Relaxed point defects in RbSiTe2 (Fmm2)

Each is one defect in a periodic cell, named by the atoms that it adds and removes. Nearby atoms may have rearranged, and its site needn't be the most stable one. Unless it was free, the lattice is the bulk crystal's, which may come from another functional.

Te in place of one Rb atom (Rb11Si12Te25, charge -1), loosely relaxed in r2SCAN:
48
Lattice="7.1489 -7.0935 0 7.1489 7.0935 0 0 -7.0935 19.5119" pbc="T T T"
Rb 9.241 -0.83 0.664
Rb 4.969 0.885 0.776
Si 13.046 -0.28 1.369
Si 1.137 0.276 1.375
Te 6.595 -2.096 2.58
Te 7.607 2.332 2.672
Te 10.59 -3.639 3.157
Rb 3.822 -4.055 3.444
Te 11.743 -0.675 3.432
Te 2.403 0.708 3.478
Si 7.085 -1.178 4.773
Si 7.231 1.242 4.808
Te 9.139 -1.961 6.137
Te 5.206 1.923 6.258
Te 5.303 -2.023 6.422
Te 9.049 1.986 6.469
Rb 5.09 -7.184 7.095
Rb 9.293 -7.179 7.123
Si 8.399 -0.104 7.799
Si 5.975 0.01 7.83
Te 7.181 -9.509 9.21
Te 7.162 -4.764 9.16
Rb 10.757 -3.625 9.554
Rb 3.595 -3.611 9.721
Te 9.695 -0.157 9.895
Te 4.708 -0.004 9.942
Si 7.138 -8.332 11.35
Si 7.184 -5.883 11.332
Te 9.036 -9.105 12.904
Te 5.199 -9.015 12.877
Te 9.12 -5.179 12.86
Te 5.286 -5.088 12.882
Rb 5.081 -0.099 13.616
Rb 9.221 0.086 13.587
Si 5.93 -7.069 14.379
Si 8.378 -7.11 14.376
Te 7.003 -11.848 15.715
Te 7.286 -2.354 15.716
Rb 3.54 -3.548 16.324
Rb 10.722 -3.524 16.382
Te 4.671 -7.068 16.473
Te 9.648 -7.08 16.461
Si 6.95 -12.993 17.889
Si 7.306 -1.211 17.892
Te 8.646 -11.874 19.426
Te 12.029 -5.526 19.41
Te 5.569 -2.312 19.395
Te 2.191 -8.67 19.46

Te in place of one Rb atom (Rb11Si12Te25, charge -3), loosely relaxed in r2SCAN:
48
Lattice="7.1489 -7.0935 0 7.1489 7.0935 0 0 -7.0935 19.5119" pbc="T T T"
Te 5.476 4.873 0.02
Te 8.987 -4.594 0.471
Rb 9.383 -0.472 0.935
Rb 4.822 0.677 1.129
Si 13.095 -0.045 1.332
Si 1.19 0.173 1.348
Te 6.716 -2.13 2.602
Te 10.468 -3.511 2.745
Te 7.44 2.375 2.72
Rb 3.595 -3.607 2.988
Te 2.167 -0.344 3.517
Te 11.997 0.17 3.485
Si 7.082 -1.18 4.778
Si 7.251 1.241 4.834
Te 9.148 -2.029 6.098
Te 5.264 1.967 6.328
Te 5.255 -1.968 6.419
Te 9.144 1.913 6.445
Rb 5.122 -7.235 6.981
Rb 9.294 -6.98 6.992
Si 8.434 -0.157 7.773
Si 5.998 0.015 7.844
Te 7.209 -9.457 9.125
Te 7.15 -4.739 9.113
Rb 10.777 -3.621 9.543
Rb 3.579 -3.608 9.626
Te 9.703 -0.163 9.898
Te 4.724 -0.009 9.963
Si 7.156 -8.311 11.286
Si 7.171 -5.868 11.286
Te 9.05 -9.079 12.827
Te 5.216 -9.029 12.795
Te 9.106 -5.162 12.814
Te 5.258 -5.107 12.815
Rb 5.076 -0.129 13.731
Rb 9.189 -0.022 13.674
Si 5.922 -7.084 14.318
Si 8.369 -7.109 14.328
Te 7.095 -11.864 15.637
Te 7.135 -2.5 15.712
Te 4.662 -7.125 16.407
Te 9.598 -7.101 16.433
Rb 10.733 -3.587 16.382
Rb 3.408 -3.622 16.71
Si 7.135 -1.158 17.825
Si 7.209 -12.925 17.942
Te 2.15 -8.655 19.212
Te 12.159 -5.339 19.286

Te in place of one Rb atom (Rb11Si12Te25, charge -2, atomic moments summing to 0.5 μB), relaxed in r2SCAN:
48
Lattice="7.1489 -7.0935 0 7.1489 7.0935 0 0 -7.0935 19.5119" pbc="T T T"
Te 8.779 -4.861 0.084
Rb 9.241 -0.633 0.72
Rb 4.828 0.774 1.012
Si 13.017 -0.194 1.328
Si 1.122 0.062 1.411
Te 6.68 -2.138 2.624
Te 7.525 2.338 2.665
Te 10.611 -3.391 2.924
Rb 3.645 -3.714 3.34
Te 11.748 -0.262 3.399
Te 2.237 -0.145 3.543
Si 7.103 -1.157 4.782
Si 7.243 1.268 4.805
Te 9.159 -1.99 6.148
Te 5.243 2.032 6.281
Te 5.282 -1.913 6.459
Te 9.118 1.967 6.455
Rb 5.137 -7.183 6.975
Rb 9.347 -7.02 7.109
Si 8.436 -0.106 7.782
Si 6.016 0.11 7.833
Te 7.175 -4.729 9.149
Te 7.206 -9.486 9.169
Rb 10.783 -3.573 9.544
Rb 3.627 -3.561 9.647
Te 9.732 -0.074 9.884
Te 4.765 0.045 9.96
Si 7.161 -8.325 11.316
Si 7.182 -5.877 11.307
Te 9.109 -5.155 12.83
Te 5.279 -5.088 12.841
Te 9.064 -9.098 12.854
Te 5.229 -9.026 12.852
Rb 2.081 -6.997 13.617
Rb 5.093 -0.037 13.663
Si 5.952 -7.062 14.347
Si 8.398 -7.108 14.339
Te 7.079 -11.798 15.738
Te 7.227 -2.354 15.668
Te 4.7 -7.095 16.435
Te 9.671 -7.065 16.415
Rb 10.718 -3.513 16.395
Rb 3.534 -3.564 16.471
Si 7.082 -12.98 17.913
Si 7.168 -1.216 17.867
Te 2.077 -8.813 19.323
Te 12.121 -5.411 19.321
Te 5.394 -2.286 19.44

Te in place of one Si atom (Rb12Si11Te25, charge +2), relaxed in r2SCAN:
48
Lattice="7.1489 -7.0935 0 7.1489 7.0935 0 0 -7.0935 19.5119" pbc="T T T"
Rb 9.073 -0.083 0.428
Rb 5.13 0.113 0.642
Si 12.744 -0.118 1.293
Te 1.222 0.043 1.647
Te 7.181 -2.376 2.572
Te 7.219 2.494 2.582
Rb 3.666 -3.783 3.021
Rb 10.663 -3.685 3.383
Te 11.683 -0.143 3.444
Te 3.305 -0.412 4.142
Si 7.161 -1.094 4.653
Si 7.253 1.351 4.739
Te 5.018 -1.598 6.002
Te 9.229 1.837 6.282
Te 5.448 2.305 6.336
Te 8.729 -2.096 6.399
Rb 4.985 -7.326 7.276
Rb 9.016 -6.98 7.439
Si 8.28 -0.002 7.803
Si 5.876 0.283 7.764
Te 7.076 -9.561 9.276
Te 6.995 -4.647 9.258
Rb 3.455 -3.583 9.795
Te 4.589 0.03 9.8
Rb 10.637 -3.526 9.915
Te 9.476 -0.041 9.913
Si 7.132 -8.32 11.381
Si 7.093 -5.861 11.381
Te 9.069 -9.053 12.89
Te 9.041 -5.127 12.885
Te 5.253 -9.048 12.954
Te 5.226 -5.133 12.965
Rb 5.163 -0.016 13.476
Rb 9.257 0.014 13.614
Si 8.412 -7.093 14.394
Si 5.957 -7.091 14.455
Te 7.242 -11.786 15.723
Te 7.301 -2.43 15.712
Rb 10.864 -3.573 16.037
Rb 3.712 -3.532 16.077
Te 9.816 -7.088 16.397
Te 4.668 -7.101 16.535
Si 7.105 -12.998 17.812
Si 7.179 -1.242 17.813
Te 8.956 -12.104 19.346
Te 12.294 -5.22 19.335
Te 5.298 -2.121 19.331
Te 9.135 -1.917 19.36

Te in place of one Si atom (Rb12Si11Te25, charge -2), loosely relaxed in r2SCAN:
48
Lattice="7.1489 -7.0935 0 7.1489 7.0935 0 0 -7.0935 19.5119" pbc="T T T"
Te 9.053 -5.106 0.009
Te 9.081 5.155 0.025
Rb 5.096 0.091 0.475
Rb 9.217 0.092 0.553
Si 1.222 0.019 1.501
Si 13.072 0.008 1.474
Te 7.104 -2.324 2.51
Te 7.115 2.412 2.735
Rb 10.683 -3.554 3.184
Rb 3.546 -3.547 3.256
Te 11.722 0.026 3.505
Te 2.506 0.016 3.573
Si 7.098 -1.239 4.704
Si 7.137 1.189 4.861
Te 8.971 -2.119 6.177
Te 5.185 -2.038 6.193
Te 9.087 1.814 6.387
Te 5.22 1.861 6.428
Rb 12.183 -0.73 7.083
Rb 9.183 -7.232 7.309
Si 5.936 -0.198 7.819
Si 8.371 -0.22 7.783
Te 6.504 -4.819 8.072
Te 7.226 -9.858 9.233
Te 4.755 -0.355 9.932
Te 9.627 -0.409 9.861
Rb 3.559 -3.911 10.035
Rb 10.887 -3.898 10.098
Te 7.669 -5.774 10.415
Si 7.219 -8.197 11.047
Te 5.244 -8.475 12.632
Te 8.97 -8.684 12.835
Te 4.922 -4.443 13.304
Te 9.581 -4.637 13.373
Rb 2.112 -6.987 13.714
Rb 5.028 -0.14 13.802
Si 5.925 -6.517 14.227
Si 8.375 -6.609 14.292
Te 7.137 -11.802 15.802
Te 7.212 -2.351 15.844
Te 4.784 -7.126 16.37
Te 9.437 -7.162 16.484
Rb 3.547 -3.571 16.468
Rb 10.777 -3.558 16.491
Si 7.158 -12.947 17.944
Si 7.186 -1.201 17.955
Te 5.253 -12.21 19.505
Te 5.268 -1.957 19.5

Te in place of one Si atom (Rb12Si11Te25, charge -4), loosely relaxed in r2SCAN:
48
Lattice="7.1489 -7.0935 0 7.1489 7.0935 0 0 -7.0935 19.5119" pbc="T T T"
Te 5.634 5.077 0.105
Rb 9.234 -0.561 0.307
Rb 4.711 0.491 0.566
Si 13.281 0.156 1.726
Rb 3.251 -3.346 2.657
Te 6.931 -2.404 2.739
Te 6.89 2.339 2.825
Rb 10.49 -3.372 2.974
Te 11.166 0.175 3.224
Te 3.069 0.25 3.789
Te 0.635 -1.072 4.016
Si 7.051 -1.285 4.888
Si 7.065 1.163 4.932
Te 9.056 -2.08 6.373
Te 9.082 1.894 6.399
Rb 5.204 -7.224 6.568
Te 5.261 -2.061 6.575
Te 5.291 1.915 6.639
Rb 9.324 -7.181 7.149
Si 8.458 -0.092 7.865
Si 6.027 -0.101 8
Te 7.09 -9.533 9.093
Te 7.107 -4.814 9.055
Rb 10.699 -3.654 9.636
Rb 3.543 -3.635 9.604
Te 9.784 -0.109 9.931
Te 4.774 -0.112 10.116
Si 7.102 -8.374 11.242
Si 7.121 -5.933 11.227
Te 9.011 -9.163 12.75
Te 9.072 -5.219 12.721
Te 5.174 -9.049 12.772
Te 5.248 -5.104 12.764
Rb 9.197 -0.007 13.703
Rb 5.102 -0.023 13.766
Si 8.35 -7.173 14.232
Si 5.915 -7.09 14.275
Te 7.222 -11.874 15.615
Te 7.113 -2.222 15.777
Rb 10.757 -3.591 16.106
Te 9.625 -7.059 16.295
Te 4.671 -7.213 16.363
Rb 3.675 -3.537 16.486
Si 7.172 -12.816 17.979
Si 7.425 -1.072 18.025
Te 2.432 -8.979 18.94
Te 12.097 -5.21 19.05
Te 8.94 -11.61 19.294

Te in place of one Si atom (Rb12Si11Te25, charge +1, atomic moments summing to 0.6 μB), loosely relaxed in r2SCAN:
48
Lattice="7.1489 -7.0935 0 7.1489 7.0935 0 0 -7.0935 19.5119" pbc="T T T"
Rb 9.167 -0.244 0.408
Rb 5.115 0.145 0.59
Si 12.858 -0.23 1.39
Te 1.196 -0.106 1.82
Te 7.099 -2.342 2.592
Te 7.128 2.505 2.575
Rb 3.635 -3.913 3.017
Rb 10.504 -3.879 3.263
Te 11.567 -0.324 3.434
Te 3.151 -0.63 4.164
Si 7.104 -1.059 4.668
Si 7.176 1.389 4.739
Te 5.031 -1.633 6.104
Te 9.142 1.955 6.29
Te 5.33 2.263 6.33
Te 8.766 -2.001 6.362
Rb 4.977 -7.263 7.162
Rb 9.048 -6.993 7.467
Si 8.281 0.066 7.79
Si 5.863 0.262 7.779
Te 7.054 -9.528 9.233
Te 6.998 -4.634 9.218
Rb 3.467 -3.541 9.754
Te 4.609 0.064 9.85
Rb 10.619 -3.509 9.875
Te 9.51 0.014 9.891
Si 7.087 -5.855 11.341
Si 7.103 -8.316 11.354
Te 9.063 -9.022 12.848
Te 5.224 -9.066 12.928
Te 5.205 -5.141 12.911
Te 9.015 -5.107 12.86
Rb 5.14 -0.006 13.559
Rb 9.238 0.024 13.614
Si 5.932 -7.096 14.409
Si 8.383 -7.074 14.361
Te 7.194 -11.823 15.736
Te 7.367 -2.367 15.753
Rb 3.681 -3.498 16.046
Rb 10.888 -3.56 16.187
Te 9.762 -7.061 16.373
Te 4.655 -7.063 16.482
Si 7.314 -12.915 17.923
Si 7.313 -1.163 17.871
Te 9.244 -11.887 19.163
Te 5.378 -2.11 19.277
Te 2.081 -9 19.44
Te 5.324 -12.349 19.475

Te in place of one Si atom (Rb12Si11Te25, charge -1, atomic moments summing to 0.6 μB), relaxed in r2SCAN:
48
Lattice="7.1489 -7.0935 0 7.1489 7.0935 0 0 -7.0935 19.5119" pbc="T T T"
Rb 5.099 0.066 0.524
Rb 9.216 0.067 0.592
Si 13.085 0.036 1.44
Si 1.236 0.048 1.45
Te 7.097 -2.37 2.544
Te 7.12 2.388 2.766
Rb 3.518 -3.533 3.233
Rb 10.699 -3.52 3.187
Te 2.539 0.045 3.513
Te 11.755 0.055 3.485
Si 7.071 -1.285 4.733
Si 7.121 1.149 4.88
Te 8.926 -2.172 6.238
Te 5.139 -2.062 6.222
Te 5.208 1.844 6.446
Te 9.058 1.761 6.439
Rb 12.093 -0.61 7.052
Rb 9.127 -7.151 7.184
Si 8.312 -0.264 7.833
Si 5.871 -0.215 7.844
Te 6.472 -4.759 8.26
Te 7.182 -9.698 9.188
Te 4.611 -0.36 9.927
Te 9.566 -0.425 9.92
Rb 3.386 -3.908 9.986
Rb 10.854 -3.882 10.077
Te 7.448 -5.662 10.66
Si 7.199 -8.223 11.139
Te 5.316 -8.671 12.773
Te 9.106 -8.674 12.771
Te 5.206 -4.65 13.084
Te 9.568 -4.634 13.393
Rb 2.152 -7.065 13.703
Rb 5.125 0 13.759
Si 6.062 -6.697 14.266
Si 8.5 -6.673 14.331
Te 7.178 -11.762 15.766
Te 7.208 -2.343 15.807
Rb 3.593 -3.531 16.281
Te 4.801 -7.012 16.37
Te 9.542 -7.2 16.509
Rb 10.797 -3.532 16.499
Si 7.168 -12.922 17.908
Si 7.164 -1.181 17.925
Te 5.268 -12.179 19.472
Te 9.073 -12.179 19.46
Te 5.255 -1.932 19.471
Te 9.063 -1.929 19.493
